Relaxed structures: Pm-3m RuAl(111) on Pmn21 Cu2HgSiS4(010)

6 cells of RuAl(111) on 2 of Cu2HgSiS4(010), with [1-21] along [100]; the film is strained by +3.9% and −1.1% in the plane and −0.5% along its normal. The learned potential PET-MAD placed the film on the substrate, for up to three pairs of terminations. DFT then relaxed up to 6 Å on each side of the interface, with the rest of the substrate held and the rest of the film rigid, and the same atoms of each slab alone.

The interface (42 Al, 32 Cu, 16 Hg, 42 Ru, 64 S and 16 Si atoms), relaxed in r2SCAN+rVV10:
212
Lattice="0 7.58 0 -12.498 0 0 0 0 50.4" pbc="T T F"
S -7.129 1.705 7.318
S -0.88 1.705 7.318
S -7.134 5.898 7.309
S -0.885 5.898 7.309
S -10.461 0.006 7.949
S -4.212 0.006 7.949
Cu -9.2 1.817 8.082
Cu -2.951 1.817 8.082
Cu -9.204 5.772 8.075
Cu -2.955 5.772 8.075
Si -6.332 0.009 8.319
Si -0.083 0.009 8.319
Hg -6.313 3.809 8.495
Hg -0.064 3.809 8.495
S -9.999 3.794 8.711
S -3.75 3.794 8.711
Hg -9.321 0.004 10.406
S -6.771 0.001 10.444
Hg -3.072 0.004 10.406
S -0.522 0.001 10.444
Si -9.4 3.795 10.77
Si -3.151 3.795 10.77
S -7.271 3.791 10.927
S -1.022 3.791 10.927
Cu -12.497 1.874 11.626
Cu -6.248 1.874 11.626
Cu -12.494 5.706 11.623
Cu -6.245 5.706 11.623
S -10.223 2.069 11.737
S -3.973 2.069 11.737
S -10.219 5.523 11.736
S -3.97 5.523 11.736
S -7.096 1.689 13.761
S -0.847 1.689 13.761
S -7.096 5.891 13.761
S -0.847 5.891 13.761
Cu -9.366 1.909 13.858
Cu -3.117 1.909 13.858
Cu -9.366 5.671 13.858
Cu -3.117 5.671 13.858
S -10.392 0 14.589
S -4.143 0 14.589
Si -6.273 0 14.786
Si -0.024 0 14.786
Hg -12.456 3.79 14.97
S -9.921 3.79 15.039
Hg -6.207 3.79 14.97
S -3.671 3.79 15.039
Hg -9.332 0 16.937
S -6.796 0 16.868
Hg -3.083 0 16.937
S -0.547 0 16.868
Si -9.398 3.79 17.121
Si -3.149 3.79 17.121
S -7.268 3.79 17.318
S -1.019 3.79 17.318
Cu -12.49 1.881 18.049
Cu -6.241 1.881 18.049
Cu -12.49 5.699 18.049
Cu -6.241 5.699 18.049
S -10.221 2.101 18.146
S -3.972 2.101 18.146
S -10.221 5.479 18.146
S -3.972 5.479 18.146
S -7.096 1.689 20.181
S -0.847 1.689 20.181
S -7.096 5.891 20.181
S -0.847 5.891 20.181
Cu -9.366 1.909 20.278
Cu -3.117 1.909 20.278
Cu -9.366 5.671 20.278
Cu -3.117 5.671 20.278
S -10.392 0 21.009
S -4.143 0 21.009
Si -6.273 0 21.206
Si -0.024 0 21.206
Hg -12.456 3.79 21.39
Hg -6.207 3.79 21.39
S -9.921 3.79 21.459
S -3.671 3.79 21.459
S -6.796 0 23.288
S -0.547 0 23.288
Hg -9.332 0 23.357
Hg -3.083 0 23.357
Si -9.398 3.79 23.541
Si -3.149 3.79 23.541
S -7.268 3.79 23.738
S -1.019 3.79 23.738
Cu -12.49 1.881 24.469
Cu -6.241 1.881 24.469
Cu -12.49 5.699 24.469
Cu -6.241 5.699 24.469
S -10.221 2.101 24.566
S -3.972 2.101 24.566
S -10.221 5.479 24.566
S -3.972 5.479 24.566
S -0.896 1.708 26.482
S -7.093 1.639 26.579
S -0.847 5.85 26.606
S -7.096 5.897 26.643
Cu -3.146 1.879 26.69
Cu -9.338 1.962 26.707
Cu -9.356 5.584 26.705
Cu -3.122 5.635 26.808
S -10.366 0.001 27.212
S -4.151 0.003 27.435
Si 0.001 0.041 27.481
Si -6.258 0.002 27.727
Hg -12.448 3.684 27.826
Hg -6.335 3.734 27.765
S -3.782 3.693 27.915
S -9.942 3.77 28.008
Hg -2.734 6.422 29.44
S -0.262 0.483 29.487
Hg -9.655 7.182 29.594
S -6.967 0.183 29.729
Si -3.351 3.403 30.016
S -1.248 3.622 30.07
Si -9.499 4.16 30.118
S -7.246 3.962 30.196
S -4.046 1.433 30.681
Cu -1.689 1.545 31.1
S -11.478 5.099 31.058
Cu -6.574 1.942 31.176
Cu -0.65 6.602 31.194
Cu -8.406 5.781 31.374
S -10.717 1.842 31.616
S -4.654 5.657 31.645
Ru -8.791 3.058 32.041
Ru -4.476 3.427 32.048
Ru -0.102 3.333 32.108
Ru -10.716 7.107 32.137
Ru -2.96 7.138 32.057
Ru -6.324 7.084 32.154
Al -8.545 0.653 33.047
Al -2.351 4.53 33.024
Al -0.415 0.728 33.115
Al -6.686 4.521 33.107
Al -4.589 0.947 33.245
Al -10.611 4.531 33.195
Ru -0.337 5.847 33.742
Ru -10.736 2 33.831
Ru -6.616 2.1 33.834
Ru -2.421 2.057 33.756
Ru -8.647 5.847 33.887
Ru -4.531 5.755 33.881
Al -0.325 3.297 34.711
Al -2.433 7.077 34.69
Al -8.679 3.288 34.755
Al -4.494 3.295 34.766
Al -10.755 7.082 34.751
Al -6.557 7.093 34.758
Ru -8.662 0.772 35.595
Ru -0.344 0.765 35.589
Ru -10.755 4.562 35.618
Ru -6.591 4.559 35.616
Ru -2.408 4.565 35.567
Ru -4.488 0.767 35.652
Al -6.585 2.047 36.429
Al -2.399 2.058 36.389
Al -0.343 5.846 36.392
Al -10.756 2.032 36.462
Al -8.667 5.833 36.45
Al -4.498 5.813 36.477
Ru -8.67 3.306 37.297
Ru -4.493 3.305 37.299
Ru -0.337 3.325 37.277
Ru -10.757 7.103 37.294
Ru -6.585 7.107 37.298
Ru -2.416 7.11 37.274
Al -8.668 0.792 38.155
Al -4.502 0.792 38.155
Al -0.336 0.792 38.155
Al -10.751 4.582 38.155
Al -6.585 4.582 38.155
Al -2.419 4.582 38.155
Ru -10.751 2.061 38.999
Ru -6.585 2.061 38.999
Ru -2.419 2.061 38.999
Ru -8.668 5.851 38.999
Ru -4.502 5.851 38.999
Ru -0.336 5.851 38.999
Al -8.669 3.327 39.864
Al -4.503 3.327 39.864
Al -0.337 3.327 39.864
Al -10.752 7.117 39.864
Al -6.586 7.117 39.864
Al -2.42 7.117 39.864
Ru -8.669 0.803 40.685
Ru -4.503 0.803 40.685
Ru -0.337 0.803 40.685
Ru -10.752 4.593 40.685
Ru -6.586 4.593 40.685
Ru -2.42 4.593 40.685
Al -10.75 2.078 41.55
Al -6.584 2.078 41.55
Al -2.418 2.078 41.55
Al -8.667 5.868 41.55
Al -4.501 5.868 41.55
Al -0.335 5.868 41.55
Ru -8.667 3.341 42.442
Ru -4.501 3.341 42.442
Ru -0.335 3.341 42.442
Ru -10.75 7.131 42.442
Ru -6.584 7.131 42.442
Ru -2.418 7.131 42.442
Al -8.666 0.851 43.136
Al -4.5 0.851 43.136
Al -0.334 0.851 43.136
Al -10.749 4.641 43.136
Al -6.583 4.641 43.136
Al -2.417 4.641 43.136

The strained slab of Pm-3m RuAl(111) alone (42 Al and 42 Ru atoms), relaxed in r2SCAN+rVV10:
84
Lattice="0 7.58 0 -12.498 0 0 0 0 24" pbc="T T F"
Ru -12.482 3.039 6.646
Ru -8.969 3.039 6.646
Ru -6.233 6.829 6.646
Ru -2.72 6.829 6.646
Ru -4.477 3.645 6.653
Ru -10.726 7.435 6.653
Al -8.37 0.573 7.191
Al -0.584 0.573 7.191
Al -4.477 1.02 7.186
Al -6.833 4.363 7.191
Al -2.12 4.363 7.191
Al -10.726 4.81 7.186
Ru -10.726 1.945 7.813
Ru -4.477 5.735 7.812
Ru -6.563 2.022 8.064
Ru -2.391 2.022 8.064
Ru -8.64 5.812 8.064
Ru -0.314 5.812 8.064
Al -4.477 3.212 9.039
Al -8.626 3.304 9.03
Al -0.327 3.304 9.03
Al -10.726 7.002 9.039
Al -6.576 7.094 9.03
Al -2.377 7.094 9.03
Ru -8.659 0.771 9.779
Ru -4.477 0.757 9.799
Ru -0.294 0.771 9.779
Ru -10.726 4.547 9.799
Ru -6.543 4.561 9.779
Ru -2.41 4.561 9.779
Al -10.726 2.032 10.621
Al -6.567 2.032 10.63
Al -2.387 2.032 10.63
Al -8.636 5.822 10.63
Al -4.477 5.822 10.621
Al -0.318 5.822 10.63
Ru -8.646 3.303 11.504
Ru -4.477 3.301 11.514
Ru -0.307 3.303 11.504
Ru -10.726 7.091 11.514
Ru -6.556 7.092 11.504
Ru -2.397 7.092 11.504
Al -8.643 0.787 12.355
Al -4.477 0.787 12.355
Al -0.311 0.787 12.355
Al -10.726 4.577 12.355
Al -6.56 4.577 12.355
Al -2.394 4.577 12.355
Ru -10.726 2.056 13.199
Ru -6.56 2.056 13.199
Ru -2.394 2.056 13.199
Ru -8.643 5.846 13.199
Ru -4.477 5.846 13.199
Ru -0.311 5.846 13.199
Al -8.643 3.321 14.064
Al -4.477 3.321 14.064
Al -0.311 3.321 14.064
Al -10.726 7.111 14.064
Al -6.56 7.111 14.064
Al -2.394 7.111 14.064
Ru -8.644 0.798 14.885
Ru -4.478 0.798 14.885
Ru -0.312 0.798 14.885
Ru -10.727 4.588 14.885
Ru -6.561 4.588 14.885
Ru -2.395 4.588 14.885
Al -10.725 2.073 15.751
Al -6.559 2.073 15.751
Al -2.393 2.073 15.751
Al -8.642 5.863 15.751
Al -4.476 5.863 15.751
Al -0.31 5.863 15.751
Ru -8.642 3.336 16.642
Ru -4.476 3.336 16.642
Ru -0.31 3.336 16.642
Ru -10.725 7.126 16.642
Ru -6.559 7.126 16.642
Ru -2.393 7.126 16.642
Al -8.641 0.846 17.336
Al -4.475 0.846 17.336
Al -0.309 0.846 17.336
Al -10.724 4.636 17.336
Al -6.558 4.636 17.336
Al -2.392 4.636 17.336

The interface (42 Al, 32 Cu, 16 Hg, 42 Ru, 64 S and 16 Si atoms), relaxed in r2SCAN+rVV10:
212
Lattice="0 7.58 0 -12.498 0 0 0 0 50.4" pbc="T T F"
S -7.129 1.705 7.123
S -0.88 1.705 7.123
S -7.134 5.898 7.115
S -0.885 5.898 7.115
S -10.461 0.006 7.754
S -4.212 0.006 7.754
Cu -9.2 1.817 7.887
Cu -2.951 1.817 7.887
Cu -9.204 5.772 7.881
Cu -2.955 5.772 7.881
Si -6.332 0.009 8.125
Si -0.083 0.009 8.125
Hg -6.313 3.809 8.301
Hg -0.064 3.809 8.301
S -9.999 3.794 8.517
S -3.75 3.794 8.517
Hg -9.321 0.004 10.212
S -6.771 0.001 10.249
Hg -3.072 0.004 10.212
S -0.522 0.001 10.249
Si -9.4 3.795 10.575
Si -3.151 3.795 10.575
S -7.271 3.791 10.733
S -1.022 3.791 10.733
Cu -12.497 1.874 11.432
Cu -6.248 1.874 11.432
Cu -12.494 5.706 11.429
Cu -6.245 5.706 11.429
S -10.223 2.069 11.542
S -3.973 2.069 11.542
S -10.219 5.523 11.541
S -3.97 5.523 11.541
S -7.096 1.689 13.567
S -0.847 1.689 13.567
S -7.096 5.891 13.567
S -0.847 5.891 13.567
Cu -9.366 1.909 13.664
Cu -3.117 1.909 13.664
Cu -9.366 5.671 13.664
Cu -3.117 5.671 13.664
S -10.392 0 14.395
S -4.143 0 14.395
Si -6.273 0 14.592
Si -0.024 0 14.592
Hg -12.456 3.79 14.776
S -9.921 3.79 14.845
Hg -6.207 3.79 14.776
S -3.671 3.79 14.845
Hg -9.332 0 16.743
S -6.796 0 16.674
Hg -3.083 0 16.743
S -0.547 0 16.674
Si -9.398 3.79 16.927
Si -3.149 3.79 16.927
S -7.268 3.79 17.124
S -1.019 3.79 17.124
Cu -12.49 1.881 17.855
Cu -6.241 1.881 17.855
Cu -12.49 5.699 17.855
Cu -6.241 5.699 17.855
S -10.221 2.101 17.952
S -3.972 2.101 17.952
S -10.221 5.479 17.952
S -3.972 5.479 17.952
S -7.096 1.689 19.987
S -0.847 1.689 19.987
S -7.096 5.891 19.987
S -0.847 5.891 19.987
Cu -9.366 1.909 20.083
Cu -3.117 1.909 20.083
Cu -9.366 5.671 20.083
Cu -3.117 5.671 20.083
S -10.392 0 20.814
S -4.143 0 20.814
Si -6.273 0 21.012
Si -0.024 0 21.012
Hg -12.456 3.79 21.195
Hg -6.207 3.79 21.195
S -9.921 3.79 21.265
S -3.671 3.79 21.265
S -6.796 0 23.093
S -0.547 0 23.093
Hg -9.332 0 23.163
Hg -3.083 0 23.163
Si -9.398 3.79 23.346
Si -3.149 3.79 23.346
S -7.268 3.79 23.544
S -1.019 3.79 23.544
Cu -12.49 1.881 24.275
Cu -6.241 1.881 24.275
Cu -12.49 5.699 24.275
Cu -6.241 5.699 24.275
S -10.221 2.101 24.371
S -3.972 2.101 24.371
S -10.221 5.479 24.371
S -3.972 5.479 24.371
S -0.882 1.666 26.338
S -7.087 1.732 26.402
S -0.839 5.841 26.411
S -7.111 5.933 26.357
Cu -9.363 1.922 26.517
Cu -3.135 1.932 26.508
Cu -9.372 5.652 26.498
Cu -3.109 5.654 26.515
S -4.132 0.009 27.225
S -10.411 7.562 27.154
Si -6.266 0.025 27.403
Si -0.048 7.563 27.393
Hg -12.371 3.637 27.555
Hg -6.3 3.879 27.627
S -3.764 3.783 27.701
S -9.856 3.815 27.791
S -0.507 0.271 29.438
Hg -9.337 0.424 29.411
S -6.837 7.499 29.441
Hg -2.995 7.305 29.53
S -1.103 4.137 29.745
Si -3.202 3.794 29.768
Si -9.367 3.841 29.903
S -7.227 3.783 30.05
S -10.547 2.234 30.819
S -4.252 5.445 30.816
Cu -6.763 1.751 30.884
S -3.607 1.98 30.867
S -9.955 5.666 30.87
Cu -0.646 6.163 30.938
Cu -0.744 3.461 31.858
Cu -6.995 7.181 31.884
Al -0.718 0.774 32.532
Al -7.001 4.604 32.48
Al -9.015 0.977 32.573
Al -4.995 0.956 32.605
Al -11.263 4.81 32.603
Al -2.744 4.797 32.627
Ru -2.764 2.221 33.121
Ru -11.191 2.254 33.096
Ru -9.022 6.01 33.124
Ru -4.957 5.965 33.119
Ru -7.011 2.23 33.383
Ru -0.757 6.014 33.419
Al -9.117 3.489 34.177
Al -4.872 3.458 34.166
Al -11.115 7.273 34.163
Al -2.87 7.269 34.167
Al -0.74 3.437 34.301
Al -6.992 7.216 34.31
Ru -4.904 0.944 35.022
Ru -0.74 0.943 35.009
Ru -9.086 0.954 35.016
Ru -11.155 4.75 35.031
Ru -6.993 4.712 34.993
Ru -2.836 4.736 35.043
Al -11.168 2.211 35.847
Al -2.814 2.204 35.847
Al -9.065 5.994 35.843
Al -4.923 5.985 35.845
Al -6.997 2.199 35.925
Al -0.746 5.999 35.946
Ru -9.087 3.465 36.738
Ru -4.903 3.455 36.734
Ru -11.148 7.259 36.734
Ru -2.841 7.257 36.735
Ru -0.743 3.465 36.785
Ru -6.991 7.25 36.78
Al -6.994 4.723 37.549
Al -9.082 0.949 37.568
Al -4.906 0.948 37.574
Al -0.745 0.936 37.557
Al -11.154 4.742 37.573
Al -2.836 4.738 37.578
Ru -11.161 2.212 38.453
Ru -6.995 2.212 38.453
Ru -2.828 2.212 38.453
Ru -9.077 6.003 38.453
Ru -4.911 6.003 38.453
Ru -0.746 6.003 38.453
Al -9.078 3.479 39.324
Al -4.912 3.479 39.324
Al -0.746 3.479 39.324
Al -11.161 7.269 39.324
Al -6.995 7.269 39.324
Al -2.829 7.269 39.324
Ru -9.077 0.955 40.133
Ru -4.911 0.955 40.133
Ru -0.745 0.955 40.133
Ru -11.16 4.745 40.133
Ru -6.994 4.745 40.133
Ru -2.828 4.745 40.133
Al -11.161 2.23 40.952
Al -6.995 2.23 40.952
Al -2.829 2.23 40.952
Al -9.078 6.02 40.952
Al -4.912 6.02 40.952
Al -0.746 6.02 40.952
Ru -9.079 3.496 41.949
Ru -4.913 3.496 41.949
Ru -0.747 3.496 41.949
Ru -11.162 7.286 41.949
Ru -6.996 7.286 41.949
Ru -2.83 7.286 41.949
Al -9.079 1.005 42.685
Al -4.913 1.005 42.685
Al -0.747 1.005 42.685
Al -11.162 4.795 42.685
Al -6.996 4.795 42.685
Al -2.83 4.795 42.685
Ru -11.16 2.297 43.349
Ru -6.994 2.297 43.349
Ru -2.828 2.297 43.349
Ru -9.077 6.087 43.349
Ru -4.911 6.087 43.349
Ru -0.745 6.087 43.349

The strained slab of Pm-3m RuAl(111) alone (42 Al and 42 Ru atoms), relaxed in r2SCAN+rVV10:
84
Lattice="0 7.58 0 -12.498 0 0 0 0 24" pbc="T T F"
Al -9.087 0.897 6.643
Al -4.924 0.9 6.643
Al -0.754 0.9 6.643
Al -11.173 4.691 6.643
Al -7.003 4.691 6.643
Al -2.838 4.687 6.643
Ru -11.17 2.203 7.304
Ru -7.006 2.203 7.304
Ru -2.839 2.201 7.304
Ru -9.088 5.991 7.304
Ru -4.921 5.993 7.305
Ru -0.757 5.993 7.305
Al -9.088 3.468 8.218
Al -4.922 3.468 8.217
Al -0.756 3.468 8.217
Al -11.171 7.258 8.217
Al -7.005 7.258 8.216
Al -2.839 7.258 8.218
Ru -9.088 0.956 9.072
Ru -4.923 0.956 9.072
Ru -0.756 0.956 9.072
Ru -11.172 4.746 9.072
Ru -7.005 4.746 9.072
Ru -2.839 4.746 9.072
Al -11.171 2.223 9.885
Al -7.005 2.223 9.885
Al -2.839 2.222 9.884
Al -9.088 6.012 9.885
Al -4.922 6.013 9.885
Al -0.756 6.013 9.885
Ru -9.088 3.482 10.754
Ru -4.922 3.482 10.754
Ru -0.756 3.482 10.754
Ru -11.171 7.272 10.754
Ru -7.005 7.272 10.754
Ru -2.839 7.272 10.754
Al -9.089 0.961 11.6
Al -4.923 0.961 11.6
Al -0.757 0.961 11.6
Al -11.172 4.751 11.6
Al -7.006 4.751 11.6
Al -2.84 4.751 11.6
Ru -11.172 2.233 12.47
Ru -7.006 2.233 12.47
Ru -2.84 2.233 12.47
Ru -9.089 6.023 12.47
Ru -4.923 6.023 12.47
Ru -0.757 6.023 12.47
Al -9.089 3.499 13.341
Al -4.923 3.499 13.341
Al -0.757 3.499 13.341
Al -11.172 7.289 13.341
Al -7.006 7.289 13.341
Al -2.84 7.289 13.341
Ru -9.088 0.975 14.15
Ru -4.922 0.975 14.15
Ru -0.756 0.975 14.15
Ru -11.171 4.765 14.15
Ru -7.005 4.765 14.15
Ru -2.839 4.765 14.15
Al -11.172 2.25 14.969
Al -7.006 2.25 14.969
Al -2.84 2.25 14.969
Al -9.089 6.04 14.969
Al -4.923 6.04 14.969
Al -0.757 6.04 14.969
Ru -9.091 3.516 15.966
Ru -4.925 3.516 15.966
Ru -0.759 3.516 15.966
Ru -11.174 7.306 15.966
Ru -7.008 7.306 15.966
Ru -2.842 7.306 15.966
Al -9.091 1.025 16.703
Al -4.925 1.025 16.703
Al -0.759 1.025 16.703
Al -11.174 4.815 16.703
Al -7.008 4.815 16.703
Al -2.842 4.815 16.703
Ru -11.171 2.317 17.366
Ru -7.005 2.317 17.366
Ru -2.839 2.317 17.366
Ru -9.088 6.107 17.366
Ru -4.922 6.107 17.366
Ru -0.756 6.107 17.366
